Relaxed structures from a DFT study of C at the Σ3 (112)[1-10] symmetric tilt grain boundary in fcc Rh

They can include metastable forms and reference structures, such as a clean host or a free molecule. Learned potentials proposed many of the starting structures, and made any amorphous part.

A bicrystal and its third vector (CRh128), relaxed in r2SCAN:
129
Lattice="5.3749 6.5829 -0.0081 -5.3749 6.5829 -0.0081 0 -0.031 25.2911" pbc="T T T"
Rh 0.671 1.588 0.534
Rh -2.017 8.169 0.534
Rh 0.671 8.169 0.534
Rh 3.359 8.169 0.534
Rh 2.015 6.039 1.347
Rh -3.361 6.042 1.357
Rh -0.673 6.039 1.355
Rh 4.703 6.042 1.357
Rh -2.017 3.818 1.977
Rh 0.671 3.818 1.973
Rh -2.016 10.401 1.969
Rh 0.671 10.4 1.967
Rh -0.674 1.65 2.823
Rh -3.36 8.232 2.807
Rh -0.672 8.231 2.814
Rh 2.014 8.231 2.814
Rh 0.671 6.029 3.646
Rh -4.704 6.03 3.656
Rh -2.013 6.029 3.654
Rh 3.355 6.029 3.654
Rh -0.673 3.839 4.343
Rh 2.015 3.839 4.335
Rh -0.673 10.42 4.33
Rh 2.015 10.42 4.33
Rh 0.671 1.656 5.149
Rh -2.016 8.236 5.15
Rh 0.671 8.235 5.149
Rh 3.358 8.236 5.15
Rh -3.364 6.042 5.954
Rh -0.673 6.043 5.968
Rh 2.015 6.043 5.96
Rh 4.706 6.042 5.954
Rh -2.016 3.84 6.67
Rh 0.671 3.84 6.665
Rh -2.017 10.423 6.662
Rh 0.671 10.422 6.656
Rh -0.672 1.643 7.483
Rh -3.361 8.226 7.467
Rh -0.673 8.229 7.475
Rh 2.015 8.229 7.475
Rh -4.704 6.04 8.29
Rh -2.013 6.044 8.285
Rh 0.671 6.048 8.279
Rh 3.355 6.044 8.285
Rh -0.675 3.853 8.981
Rh 2.017 3.853 8.973
Rh -0.673 10.438 8.967
Rh 2.015 10.438 8.967
Rh 0.671 1.627 9.806
Rh -2.02 8.226 9.802
Rh 3.362 8.226 9.802
Rh 0.671 8.264 9.804
Rh -3.348 6.055 10.665
Rh -0.672 6.068 10.73
Rh 2.015 6.068 10.722
Rh 4.69 6.055 10.665
Rh -2.041 3.817 11.264
Rh 0.671 3.773 11.252
Rh -1.991 10.4 11.256
Rh 0.671 10.447 11.266
Rh -0.672 1.689 12.115
Rh -3.361 8.272 12.098
Rh -0.696 8.34 12.117
Rh 2.038 8.34 12.117
C 0.671 6.083 12.268
Rh -3.363 4.934 13.199
Rh -0.712 4.878 13.209
Rh 2.054 4.878 13.201
Rh -0.67 11.517 13.191
Rh -4.704 7.073 13.978
Rh -2.036 7.084 14.003
Rh 0.671 7.114 13.987
Rh 3.378 7.084 14.003
Rh -0.679 9.294 14.647
Rh 2.021 9.294 14.647
Rh -0.666 2.692 14.668
Rh 2.008 2.692 14.66
Rh -2.017 4.881 15.499
Rh 0.671 4.857 15.53
Rh 3.359 4.881 15.499
Rh 0.671 11.462 15.481
Rh -3.36 7.073 16.301
Rh -0.674 7.072 16.301
Rh 2.016 7.072 16.301
Rh 4.702 7.073 16.309
Rh -2.019 2.685 17.019
Rh 0.671 2.676 17.02
Rh -2.014 9.268 17.011
Rh 0.671 9.265 17.005
Rh -3.363 4.871 17.829
Rh -0.676 4.874 17.831
Rh 2.018 4.874 17.823
Rh -0.67 11.454 17.82
Rh -4.704 7.065 18.613
Rh -2.019 7.067 18.626
Rh 0.671 7.068 18.619
Rh 3.361 7.067 18.626
Rh -0.673 2.686 19.347
Rh 2.015 2.686 19.339
Rh -0.672 9.268 19.336
Rh 2.014 9.268 19.336
Rh 0.671 4.88 20.141
Rh 0.671 11.461 20.144
Rh -2.017 4.879 20.15
Rh 3.359 4.879 20.15
Rh -3.36 7.066 20.946
Rh -0.672 7.066 20.953
Rh 2.014 7.066 20.953
Rh 4.701 7.066 20.954
Rh 0.671 2.672 21.647
Rh -2.015 9.256 21.647
Rh 0.671 9.254 21.648
Rh -2.019 2.673 21.655
Rh -3.36 4.877 22.484
Rh -0.673 4.877 22.482
Rh 2.014 4.877 22.474
Rh -0.674 11.46 22.476
Rh -4.704 7.047 23.309
Rh -2.016 7.047 23.318
Rh 0.671 7.047 23.319
Rh 3.358 7.047 23.318
Rh 2.015 2.687 23.944
Rh -0.673 9.27 23.946
Rh 2.014 9.27 23.946
Rh -0.674 2.687 23.952
Rh -2.017 4.817 24.765
Rh 0.671 4.815 24.757
Rh 3.358 4.817 24.765
Rh 0.671 11.402 24.757
